Relaxed structures from a DFT study of N in place of O at the 180° domain wall on (100) in polar orthorhombic (Pca21) HfO2

They can include metastable forms and reference structures, such as a clean host or a free molecule. Learned potentials proposed many of the starting structures, and made any amorphous part.

The defect with the wall at one place (Hf64NO127, charge -1), relaxed in r2SCAN+rVV10:
192
Lattice="5.0433 5.0175 0 -5.0433 5.0175 0 0.0001 -0.3324 41.897" pbc="T T T"
O -1.273 3.879 0.119
O 3.77 3.879 0.119
O -3.835 6.072 0.494
O 1.208 6.072 0.494
Hf -0.193 2.42 1.145
Hf -0.193 7.437 1.145
Hf -2.677 4.743 1.477
Hf 2.367 4.743 1.477
O -1.018 5.836 2.093
O 4.025 5.836 2.093
O 1.084 3.396 2.497
O 1.084 8.413 2.497
O -1.44 3.417 2.727
O -1.44 8.434 2.727
O -3.463 5.783 3.195
O 1.58 5.783 3.195
Hf -0.197 4.791 3.767
Hf 4.846 4.791 3.767
Hf 2.335 2.427 4.099
Hf 2.335 7.445 4.099
O -0.902 1.454 4.649
O -0.902 6.472 4.649
O 1.079 3.812 5.129
O 1.079 8.83 5.129
O -1.448 3.817 5.327
O 3.596 3.817 5.327
O -3.417 6.478 5.838
O 1.626 6.478 5.838
Hf -0.188 2.466 6.389
Hf -0.187 7.484 6.388
Hf -2.703 4.795 6.723
Hf 2.34 4.795 6.723
O -0.884 5.784 7.236
O 4.16 5.784 7.236
O 1.08 3.437 7.76
O 1.08 8.454 7.76
O -1.44 3.438 7.937
O -1.44 8.456 7.937
O -3.397 5.795 8.46
O 1.646 5.795 8.46
Hf -0.185 4.816 9.005
Hf 4.858 4.816 9.005
Hf 2.339 2.478 9.345
Hf 2.339 7.494 9.345
O -0.87 1.506 9.843
O -0.871 6.524 9.843
O -3.96 3.861 10.378
O 1.083 3.861 10.377
O -1.442 3.856 10.547
O 3.601 3.857 10.547
O -3.397 6.527 11.076
O 1.646 6.527 11.076
Hf -0.18 2.504 11.625
Hf -0.181 7.522 11.625
Hf -2.7 4.833 11.963
Hf 2.344 4.832 11.965
O -0.871 0.8 12.454
O -0.872 5.818 12.452
O 1.083 3.468 12.993
O 1.083 8.487 12.995
O -1.436 3.479 13.164
O -1.437 8.493 13.164
O -3.392 5.828 13.685
O 1.651 5.832 13.683
Hf -0.18 4.852 14.242
Hf 4.863 4.853 14.245
Hf 2.341 2.505 14.586
Hf 2.343 7.535 14.582
O -0.872 1.541 15.073
O -0.872 6.554 15.072
O -3.952 3.904 15.61
O 1.086 3.896 15.598
O -1.437 3.891 15.79
O 3.611 3.887 15.775
O 1.644 1.54 16.302
O 1.629 6.56 16.278
Hf -0.181 2.55 16.879
Hf -0.174 7.562 16.862
Hf -2.692 4.863 17.221
Hf 2.341 4.871 17.176
O -0.898 0.855 17.693
O -0.894 5.889 17.712
O 1.088 3.523 18.201
O 1.076 8.525 18.234
O 3.598 3.521 18.407
O -1.415 3.553 18.439
O 1.627 5.89 18.833
O -3.46 5.89 18.885
Hf 4.839 4.896 19.475
Hf -0.139 4.954 19.512
Hf 2.303 2.536 19.791
Hf 2.313 7.534 19.868
O -1.033 6.556 20.349
O -0.918 1.554 20.358
O 1.062 3.85 20.802
O -3.97 3.967 20.84
O 3.59 3.945 21.039
O -1.436 3.935 21.094
N 1.432 6.458 21.402
O 1.502 1.496 21.485
Hf -0.153 2.584 22.093
Hf -0.135 7.576 22.056
Hf -2.717 4.916 22.418
Hf 2.312 4.949 22.382
O -1.301 1.256 23.101
O -1.32 6.28 23.092
O 1.235 3.469 23.445
O 1.248 8.481 23.46
O -1.256 3.729 23.701
O 3.799 3.723 23.719
O -3.736 5.925 24.077
O 1.323 5.918 24.107
Hf -2.338 2.271 24.698
Hf -2.334 7.297 24.686
Hf 0.143 4.596 25.023
Hf 0.138 9.608 25.017
O -1.503 5.705 25.683
O 3.547 5.709 25.696
O 1.43 3.26 26.07
O 1.43 8.274 26.075
O -1.09 3.279 26.312
O -1.091 8.296 26.319
O -4.104 5.642 26.788
O 0.931 5.638 26.794
Hf -2.334 4.659 27.312
Hf 2.709 4.656 27.315
Hf 0.179 2.286 27.644
Hf 0.179 7.306 27.648
O -1.621 6.326 28.245
O 3.422 6.326 28.246
O -3.607 3.669 28.711
O 1.436 3.666 28.71
O -1.082 3.681 28.913
O -1.083 8.699 28.916
O 0.889 1.324 29.431
O 0.89 6.343 29.433
Hf -2.341 2.325 29.938
Hf -2.342 7.341 29.938
Hf -4.866 4.653 30.27
Hf 0.177 4.653 30.269
O -1.636 5.652 30.833
O 3.407 5.653 30.834
O 1.438 3.305 31.343
O 1.438 8.322 31.344
O -1.086 3.298 31.527
O -1.086 8.315 31.528
O 0.876 0.639 32.052
O 0.875 5.656 32.053
Hf -2.34 4.682 32.556
Hf 2.703 4.682 32.555
Hf 0.183 2.341 32.893
Hf 0.183 7.358 32.893
O -1.644 6.378 33.444
O 3.399 6.378 33.444
O -3.606 3.717 33.96
O 1.437 3.717 33.959
O -1.083 3.72 34.143
O 3.96 3.72 34.143
O 0.884 1.371 34.663
O 0.884 6.389 34.663
Hf -2.342 2.362 35.178
Hf -2.342 7.38 35.178
Hf -4.858 4.691 35.511
Hf 0.185 4.691 35.511
O -1.627 5.698 36.064
O 3.417 5.698 36.064
O -3.598 3.342 36.572
O 1.445 3.342 36.572
O -1.081 3.346 36.773
O -1.081 8.363 36.773
O 0.901 0.687 37.252
O 0.901 5.704 37.252
Hf -2.338 4.731 37.801
Hf 2.705 4.731 37.801
Hf 0.195 2.366 38.134
Hf 0.195 7.384 38.134
O -1.582 1.375 38.707
O -1.582 6.392 38.707
O -3.606 3.74 39.174
O 1.438 3.74 39.174
O -1.087 3.762 39.405
O 3.957 3.762 39.405
O 1.016 1.321 39.808
O 1.016 6.339 39.808
Hf -2.369 2.415 40.423
Hf 2.674 2.415 40.423
Hf -4.853 4.738 40.755
Hf 0.19 4.738 40.755
O -1.21 1.086 41.407
O -1.21 6.103 41.407
O 1.271 3.279 41.782
O 1.271 8.296 41.782

The defect with the wall at one place (Hf64NO127, charge -1), relaxed in r2SCAN+rVV10:
192
Lattice="5.0433 5.0175 0 -5.0433 5.0175 0 0.0001 -0.3324 41.897" pbc="T T T"
O -1.274 3.875 0.117
O 3.769 3.875 0.117
O -3.835 6.06 0.506
O 1.208 6.06 0.506
Hf -0.211 2.391 1.142
Hf -0.212 7.408 1.142
Hf -2.691 4.705 1.481
Hf 2.352 4.705 1.481
O -1.024 5.792 2.092
O 4.019 5.792 2.092
O 1.076 3.337 2.498
O 1.076 8.354 2.498
O -1.455 3.364 2.722
O -1.455 8.381 2.722
O -3.474 5.714 3.203
O 1.569 5.714 3.203
Hf -0.203 4.716 3.766
Hf -0.203 9.733 3.767
Hf 2.329 2.354 4.1
Hf 2.329 7.371 4.1
O -0.914 1.37 4.648
O -0.914 6.387 4.648
O 1.067 3.72 5.131
O 1.067 8.737 5.131
O -1.454 3.724 5.326
O 3.59 3.724 5.326
O -3.42 6.379 5.839
O 1.624 6.379 5.838
Hf -0.199 2.352 6.389
Hf -0.199 7.37 6.389
Hf -2.714 4.687 6.722
Hf 2.329 4.687 6.722
O -0.886 5.662 7.236
O 4.157 5.662 7.236
O 1.075 3.308 7.76
O 1.075 8.325 7.76
O -1.451 3.308 7.935
O -1.451 8.326 7.934
O -3.408 5.658 8.462
O 1.635 5.658 8.461
Hf -0.19 4.665 9.005
Hf -0.19 9.682 9.004
Hf 2.335 2.333 9.344
Hf 2.334 7.35 9.345
O -0.88 1.35 9.84
O -0.88 6.368 9.84
O 1.074 3.696 10.379
O 1.074 8.713 10.38
O -1.446 3.692 10.546
O 3.598 3.692 10.546
O -3.396 6.355 11.076
O 1.647 6.355 11.076
Hf -0.189 2.316 11.623
Hf -0.19 7.334 11.623
Hf -2.708 4.652 11.962
Hf 2.335 4.651 11.964
O -0.871 5.621 12.451
O 4.173 5.621 12.452
O 1.079 3.266 12.993
O 1.079 8.285 12.994
O -1.446 3.274 13.157
O -1.446 8.29 13.158
O -3.398 5.618 13.689
O 1.645 5.619 13.688
Hf -0.183 4.625 14.24
Hf -0.183 9.644 14.243
Hf 2.34 2.291 14.585
Hf 2.341 7.316 14.58
O -0.873 1.315 15.064
O -0.872 6.33 15.063
O 1.08 3.66 15.606
O 1.082 8.682 15.611
O -1.439 3.655 15.776
O 3.608 3.651 15.771
O -3.39 6.316 16.303
O 1.648 6.319 16.29
Hf -0.187 2.283 16.866
Hf -0.18 7.299 16.858
Hf -2.698 4.611 17.212
Hf 2.338 4.617 17.186
O -0.874 5.6 17.688
O 4.167 5.589 17.678
O 1.09 3.231 18.211
O 1.079 8.248 18.23
O -1.423 3.258 18.401
O -1.447 8.252 18.391
O -3.417 5.592 18.91
O 1.635 5.587 18.874
Hf -0.159 4.6 19.481
Hf -0.188 9.601 19.468
Hf 2.331 2.256 19.805
Hf 2.328 7.253 19.862
O -0.846 1.279 20.301
O -0.943 6.264 20.313
O 1.066 3.572 20.825
O 1.076 8.694 20.845
O 3.604 3.615 21.021
O -1.431 3.624 21.055
O -3.417 6.27 21.543
N 1.609 6.252 21.503
Hf -0.193 2.218 22.079
Hf -0.137 7.194 22.057
Hf -2.727 4.583 22.418
Hf 2.325 4.612 22.387
O -0.961 5.576 23.009
O 4.13 5.562 22.99
O 1.066 3.213 23.452
O 1.076 8.237 23.474
O -1.445 3.177 23.693
O -1.431 8.199 23.727
O -3.537 5.627 24.111
O 1.502 5.618 24.137
Hf -0.161 4.535 24.689
Hf -0.165 9.548 24.695
Hf 2.333 2.22 25.014
Hf 2.319 7.231 25.026
O -1.311 5.866 25.716
O 3.729 5.869 25.711
O -3.8 3.671 26.081
O 1.244 3.668 26.075
O -1.255 3.4 26.31
O -1.254 8.42 26.327
O 1.313 1.212 26.703
O 1.313 6.234 26.708
Hf -2.335 4.866 27.308
Hf 2.707 4.866 27.312
Hf 0.147 2.54 27.64
Hf 0.145 7.562 27.649
O -1.501 1.436 28.302
O -1.502 6.453 28.305
O -3.61 3.883 28.694
O 1.432 3.881 28.69
O -1.087 3.863 28.924
O 3.955 3.864 28.931
O 0.936 1.5 29.404
O 0.938 6.517 29.406
Hf -2.33 2.486 29.933
Hf 2.711 2.484 29.934
Hf -4.861 4.852 30.267
Hf 0.181 4.851 30.265
O -1.619 5.831 30.859
O 3.425 5.833 30.859
O -3.604 3.471 31.327
O 1.438 3.472 31.326
O -1.079 3.46 31.529
O -1.08 8.478 31.531
O 0.896 0.799 32.043
O 0.894 5.815 32.043
Hf -2.338 4.816 32.557
Hf 2.705 4.817 32.557
Hf 0.181 2.485 32.889
Hf 0.181 7.503 32.889
O -1.629 1.485 33.45
O -1.629 6.502 33.45
O -3.602 3.836 33.956
O 1.441 3.836 33.955
O -1.084 3.84 34.146
O 3.959 3.84 34.146
O 0.887 1.481 34.659
O 0.887 6.499 34.659
Hf -2.336 2.46 35.178
Hf 2.707 2.46 35.178
Hf -4.853 4.798 35.51
Hf 0.19 4.798 35.509
O -1.626 5.79 36.067
O 3.417 5.79 36.067
O -3.599 3.428 36.57
O 1.445 3.428 36.57
O -1.075 3.429 36.772
O -1.075 8.447 36.772
O 0.909 0.764 37.251
O 0.909 5.782 37.251
Hf -2.337 4.795 37.801
Hf 2.706 4.795 37.801
Hf 0.195 2.433 38.133
Hf 0.195 7.45 38.133
O -1.575 1.434 38.7
O -1.575 6.451 38.7
O -3.597 3.784 39.177
O 1.446 3.783 39.177
O -1.085 3.812 39.404
O 3.959 3.812 39.404
O 1.017 1.356 39.808
O 1.017 6.373 39.808
Hf -2.36 2.443 40.419
Hf 2.683 2.444 40.419
Hf -4.84 4.758 40.758
Hf 0.203 4.758 40.758
O -1.216 1.088 41.396
O -1.216 6.106 41.396
O 1.266 3.273 41.784
O 1.266 8.291 41.784

The defect with the wall at one place (Hf64NO127, charge -1), relaxed in r2SCAN+rVV10:
192
Lattice="5.0433 5.0175 0 -5.0433 5.0175 0 0.0001 -0.3324 41.897" pbc="T T T"
O -1.28 3.881 0.12
O 3.763 3.881 0.12
O -3.841 6.076 0.493
O 1.202 6.076 0.493
Hf -0.198 2.424 1.145
Hf -0.198 7.441 1.145
Hf -2.682 4.748 1.476
Hf 2.361 4.748 1.476
O -1.024 5.841 2.093
O 4.019 5.841 2.093
O 1.079 3.402 2.495
O 1.079 8.419 2.495
O -1.445 3.422 2.727
O -1.445 8.44 2.727
O -3.468 5.789 3.194
O 1.575 5.789 3.194
Hf -0.202 4.797 3.766
Hf 4.841 4.797 3.766
Hf 2.331 2.433 4.098
Hf 2.331 7.45 4.098
O -0.907 1.46 4.649
O -0.907 6.478 4.649
O 1.075 3.819 5.128
O 1.075 8.836 5.128
O -1.452 3.823 5.326
O 3.592 3.823 5.326
O -3.421 6.485 5.838
O 1.622 6.485 5.838
Hf -0.191 2.474 6.388
Hf -0.191 7.491 6.388
Hf -2.706 4.802 6.722
Hf 2.337 4.802 6.722
O -0.887 5.792 7.235
O 4.157 5.791 7.235
O 1.077 3.445 7.76
O 1.077 8.462 7.76
O -1.443 3.446 7.936
O -1.443 8.463 7.936
O -3.399 5.803 8.46
O 1.645 5.803 8.46
Hf -0.188 4.825 9.004
Hf 4.855 4.825 9.004
Hf 2.337 2.486 9.344
Hf 2.336 7.503 9.344
O -0.871 1.516 9.842
O -0.872 6.534 9.841
O -3.963 3.87 10.378
O 1.081 3.87 10.378
O -1.445 3.867 10.545
O 3.599 3.867 10.545
O -3.397 6.538 11.077
O 1.646 6.538 11.077
Hf -0.182 2.514 11.623
Hf -0.183 7.532 11.623
Hf -2.701 4.843 11.962
Hf 2.342 4.842 11.964
O -0.87 5.825 12.449
O -0.869 0.807 12.45
O 1.081 3.478 12.995
O 1.081 8.497 12.995
O -1.438 3.485 13.157
O 3.605 3.484 13.159
O -3.387 5.837 13.688
O 1.656 5.839 13.688
Hf -0.182 4.861 14.239
Hf 4.861 4.862 14.242
Hf 2.342 2.521 14.585
Hf 2.342 7.545 14.58
O -0.863 1.558 15.063
O -0.862 6.574 15.063
O -3.955 3.914 15.611
O 1.086 3.911 15.606
O -1.44 3.906 15.771
O 3.607 3.903 15.768
O 1.655 1.557 16.306
O 1.649 6.579 16.295
Hf -0.18 2.558 16.864
Hf -0.173 7.575 16.858
Hf -2.692 4.877 17.211
Hf 2.345 4.883 17.189
O -0.869 0.847 17.672
O -0.867 5.876 17.682
O 1.091 3.517 18.216
O 1.079 8.536 18.234
O -1.418 3.542 18.393
O 3.603 3.521 18.388
O -3.395 5.885 18.914
O 1.654 5.877 18.884
Hf -0.161 4.909 19.472
Hf 4.858 4.898 19.463
Hf 2.337 2.56 19.809
Hf -2.708 2.539 19.864
O -0.821 1.61 20.289
O -0.911 6.595 20.301
O 1.08 3.909 20.828
O -3.957 4.011 20.846
O 3.61 3.947 21.005
O -1.427 3.964 21.034
N 1.64 6.609 21.539
O 1.649 1.6 21.565
Hf -0.186 2.583 22.073
Hf -0.125 7.558 22.051
Hf -2.716 4.912 22.415
Hf 2.342 4.939 22.385
O -0.858 0.887 22.953
O -0.918 5.924 22.978
O 1.06 3.566 23.464
O 1.067 8.591 23.491
O -1.449 3.558 23.674
O 3.605 3.568 23.711
O -3.422 5.927 24.165
O 1.624 5.909 24.195
Hf 4.851 4.944 24.691
Hf -0.187 4.952 24.686
Hf -2.729 2.587 25.023
Hf 2.326 2.597 25.01
O -0.95 1.592 25.619
O -0.945 6.604 25.631
O -3.97 3.958 26.087
O 1.074 3.956 26.082
O -1.444 3.983 26.312
O 3.601 3.982 26.328
O 1.5 1.544 26.727
O 1.503 6.567 26.736
Hf -0.163 2.627 27.306
Hf -0.166 7.646 27.315
Hf -2.721 4.957 27.639
Hf 2.321 4.956 27.642
O -1.315 1.301 28.33
O -1.317 6.319 28.334
O 1.24 3.501 28.692
O 1.241 8.52 28.694
O -1.258 3.768 28.927
O 3.784 3.767 28.935
O -3.737 5.958 29.312
O 1.307 5.958 29.314
Hf -2.342 2.309 29.928
Hf -2.344 7.325 29.931
Hf 0.139 4.632 30.26
Hf 0.14 9.649 30.262
O -1.509 5.736 30.917
O 3.535 5.738 30.917
O 1.424 3.292 31.304
O 1.424 8.309 31.305
O -1.096 3.312 31.542
O -1.096 8.33 31.544
O -4.11 5.677 32.011
O 0.932 5.676 32.011
Hf -2.339 4.689 32.553
Hf 2.704 4.69 32.553
Hf 0.174 2.32 32.883
Hf 0.174 7.338 32.883
O -1.622 6.356 33.475
O 3.422 6.357 33.475
O -3.615 3.703 33.936
O 1.428 3.703 33.935
O -1.09 3.711 34.149
O 3.953 3.711 34.15
O 0.895 1.353 34.647
O 0.896 6.371 34.647
Hf -2.348 2.36 35.179
Hf -2.348 7.377 35.179
Hf -4.868 4.689 35.505
Hf 0.175 4.689 35.505
O -1.623 5.702 36.074
O 3.42 5.702 36.074
O -3.609 3.345 36.563
O 1.434 3.345 36.563
O -1.092 3.346 36.777
O -1.092 8.363 36.777
O 0.9 0.692 37.245
O 0.9 5.709 37.245
Hf -2.345 4.732 37.801
Hf 2.698 4.732 37.801
Hf 0.186 2.364 38.131
Hf 0.186 7.382 38.131
O -1.585 1.372 38.711
O -1.585 6.389 38.711
O -3.615 3.737 39.169
O 1.429 3.737 39.169
O -1.095 3.762 39.407
O 3.948 3.762 39.407
O 1.012 1.319 39.805
O 1.012 6.337 39.805
Hf -2.376 2.415 40.423
Hf 2.667 2.415 40.423
Hf -4.861 4.74 40.753
Hf 0.182 4.74 40.753
O -1.216 1.088 41.409
O -1.216 6.106 41.409
O 1.264 3.282 41.78
O 1.264 8.3 41.78
